Relaxed structures from a DFT study of NH2 adsorbed on Al/Co-terminated CoAl(110)

They can include metastable forms and reference structures, such as a clean host or a free molecule. Learned potentials proposed many of the starting structures, and made any amorphous part.

A slab (Al32Co32H2N), relaxed in rev-vdW-DF2 with the first 32 atoms held:
67
Lattice="9.8332 0 0 -3.2777 9.2708 0 0 0 22.5" pbc="T T F"
Al 0 0 6
Co 2.458 0 6
Al 4.917 0 6
Co 7.375 0 6
Co -0.819 2.318 6
Al 1.639 2.318 6
Co 4.097 2.318 6
Al 6.555 2.318 6
Al -1.639 4.635 6
Co 0.819 4.635 6
Al 3.278 4.635 6
Co 5.736 4.635 6
Co -2.458 6.953 6
Al 0 6.953 6
Co 2.458 6.953 6
Al 4.917 6.953 6
Co 0.819 1.159 8.007
Al 3.278 1.159 8.007
Co 5.736 1.159 8.007
Al 8.194 1.159 8.007
Al 0 3.477 8.007
Co 2.458 3.477 8.007
Al 4.917 3.477 8.007
Co 7.375 3.477 8.007
Co -0.819 5.794 8.007
Al 1.639 5.794 8.007
Co 4.097 5.794 8.007
Al 6.555 5.794 8.007
Al -1.639 8.112 8.007
Co 0.819 8.112 8.007
Al 3.278 8.112 8.007
Co 5.736 8.112 8.007
Al 0.003 0.006 10.041
Co 2.462 0.018 10.027
Al 4.922 0 10.019
Co 7.378 0 10
Co -0.809 2.304 10.008
Al 1.635 2.316 10.035
Co 4.08 2.308 10.029
Al 6.551 2.318 10.01
Co 0.817 4.642 9.989
Al 3.286 4.649 10
Co 5.736 4.635 9.996
Al 8.191 4.634 10.015
Co 7.364 6.95 9.985
Al -0.002 6.954 9.999
Co 2.46 6.955 9.992
Al 4.912 6.953 10.012
Co 5.746 1.175 11.94
Co 7.36 3.472 11.933
Co 2.452 3.563 11.891
Co -0.825 5.812 11.933
Co 4.093 5.805 11.943
Co 0.8 8.098 11.915
Co 5.713 8.086 11.942
Co 0.801 1.248 12.035
Al -1.661 8.088 12.041
Al 8.193 1.158 12.135
Al -0.035 3.529 12.097
Al 4.912 3.488 12.136
Al 1.633 5.822 12.149
Al 6.55 5.78 12.138
Al 3.255 8.119 12.138
Al 3.336 1.127 12.262
N 1.992 1.25 13.648
H 1.904 2.106 14.205
H 1.879 0.461 14.293

A slab (Al32Co32H2N), relaxed in rev-vdW-DF2 with the first 32 atoms held:
67
Lattice="9.8332 0 0 -3.2777 9.2708 0 0 0 22.5" pbc="T T F"
Al 0 0 6
Co 2.458 0 6
Al 4.917 0 6
Co 7.375 0 6
Co -0.819 2.318 6
Al 1.639 2.318 6
Co 4.097 2.318 6
Al 6.555 2.318 6
Al -1.639 4.635 6
Co 0.819 4.635 6
Al 3.278 4.635 6
Co 5.736 4.635 6
Co -2.458 6.953 6
Al 0 6.953 6
Co 2.458 6.953 6
Al 4.917 6.953 6
Co 0.819 1.159 8.007
Al 3.278 1.159 8.007
Co 5.736 1.159 8.007
Al 8.194 1.159 8.007
Al 0 3.477 8.007
Co 2.458 3.477 8.007
Al 4.917 3.477 8.007
Co 7.375 3.477 8.007
Co -0.819 5.794 8.007
Al 1.639 5.794 8.007
Co 4.097 5.794 8.007
Al 6.555 5.794 8.007
Al -1.639 8.112 8.007
Co 0.819 8.112 8.007
Al 3.278 8.112 8.007
Co 5.736 8.112 8.007
Al 0 0 10.018
Co 2.454 0.014 10.003
Al 4.917 0 10
Co -0.805 2.318 10.003
Co 4.09 2.319 9.991
Al 6.576 2.303 10.015
Al -1.639 4.636 10
Co 0.823 4.629 9.991
Al 3.278 4.635 10.03
Co 5.732 4.642 9.991
Al -0.02 6.968 10.014
Co 2.466 6.952 9.991
Co 7.36 6.953 10.003
Co 4.102 9.257 10.003
Al 1.647 2.33 10.058
Al 4.908 6.941 10.058
Co 5.73 1.103 11.934
Co 7.425 3.501 11.934
Co -0.868 5.769 11.934
Co 0.827 8.166 11.934
Co 0.81 1.145 11.959
Al 5.035 3.393 12.005
Al 1.521 5.877 12.005
Co 5.746 8.125 11.959
Al 3.266 1.201 12.149
Al 8.179 1.17 12.137
Al 0.045 3.48 12.149
Co 2.546 3.598 12.091
Co 4.012 5.671 12.091
Al 6.512 5.791 12.149
Al -1.622 8.1 12.137
Al 3.29 8.069 12.149
N 3.274 4.638 13.612
H 3.936 4.175 14.244
H 2.609 5.103 14.24
